Relaxed surfaces of SnPClO4 (C2/c)

Miller indices refer to the conventional cell with roughly a = 7.4 Å, b = 7.8 Å, c = 8.2 Å, beta = 120.7°. A slab's termination, or an adsorbate's site, needn't be the most stable one. Unless it was free, the lattice is the bulk crystal's, which may come from another functional.

A (11-2) slab (6 Cl, 24 O, 6 P and 6 Sn atoms), relaxed in r2SCAN:
42
Lattice="5.4076 0 0 -1.864 10.2944 0 0 0 25.8551" pbc="T T F"
O 1.372 1.503 7.224
Cl 0.17 7.822 7.196
P 1.744 1.369 8.631
O 3.248 1.803 8.96
O 2.909 4.569 9.095
O 0.333 4.837 9.057
Sn 4.498 3.265 9.346
Sn 0.686 8.414 9.341
O -0.162 10.221 9.26
O 0.771 2.169 9.603
O 1.841 6.735 9.658
P 1.68 5.208 9.754
Cl 2.56 9.609 10.438
O -0.464 7.848 10.86
O 1.629 4.768 11.231
Cl 4.19 3.22 11.763
P -0.302 7.583 12.366
O 2.63 0.479 12.741
O -0.457 6.091 12.653
Sn 0.606 4.4 12.928
O 1.096 8.004 12.851
Sn 2.378 9.547 12.928
O 0.116 0.795 13.004
O -1.418 8.32 13.114
O 1.668 2.708 13.202
P 1.513 1.216 13.489
Cl 2.429 5.579 14.092
O -0.417 4.031 14.625
O 1.675 0.951 14.995
Cl 2.195 9.484 15.417
P -0.468 3.591 16.101
O 4.778 2.064 16.197
O 0.44 6.63 16.252
Sn 0.526 0.385 16.514
Sn 2.121 5.534 16.509
O -0.491 8.872 16.595
O 0.879 3.962 16.798
O 3.71 4.23 16.76
O 3.371 6.996 16.895
P -0.532 7.43 17.225
O -0.16 7.296 18.631
Cl 1.042 0.977 18.659

A (11-1) slab (8 Cl, 32 O, 8 P and 8 Sn atoms), relaxed in r2SCAN with the first 18 atoms held:
56
Lattice="7.6394 0 0 2.8597 10.4303 0 0 0 23.7895" pbc="T T F"
Sn 2.39 0.554 10.164
Sn 3.82 5.769 10.164
P 1.195 3.651 10.604
P 2.625 8.866 10.604
O 1.497 2.18 10.934
O 2.386 4.552 10.948
O 2.926 7.395 10.934
O 3.816 9.767 10.948
O 5.316 2.501 11.222
O 6.746 7.716 11.222
O 7.643 4.088 11.464
O 9.073 9.303 11.464
Cl 3.585 0.351 12.326
Cl 5.015 5.566 12.326
Sn 6.21 3.438 12.757
Sn 7.639 8.653 12.757
Cl 7.404 1.311 13.188
Cl 8.834 6.526 13.188
Cl 8.2 6.902 5.739
Cl 8.623 10.156 6.602
Sn 7.538 2.955 7.55
Sn 8.909 8.095 7.636
Cl 1.354 0.763 7.932
Cl 2.817 6.104 7.883
O 6.188 2.179 8.898
O 7.582 7.351 8.892
O 8.53 3.843 9.117
O 9.956 9.011 9.101
O 3.782 1.829 9.398
O 4.779 4.168 9.369
O 5.199 7.055 9.397
O 6.239 9.379 9.384
P 5.013 2.673 9.729
P 6.421 7.897 9.744
O 4.662 2.883 13.925
O 6.09 8.096 13.918
O 8.76 9.382 14.25
O 7.324 4.17 14.255
O 3.317 4.738 14.86
O 4.75 9.952 14.856
O 2.495 2.316 14.98
O 3.917 7.534 14.962
P 3.733 3.248 15.107
P 5.159 8.461 15.101
Sn 0.867 1.149 15.342
Sn 2.295 6.365 15.344
P 7.386 4.174 15.808
P 8.817 9.391 15.805
O 8.547 5.135 16.194
O 9.981 10.348 16.191
O 7.716 2.717 16.282
O 9.144 7.933 16.282
O 5.801 8.247 16.449
O 4.381 3.043 16.456
O 6.117 4.655 16.467
O 7.547 9.875 16.457
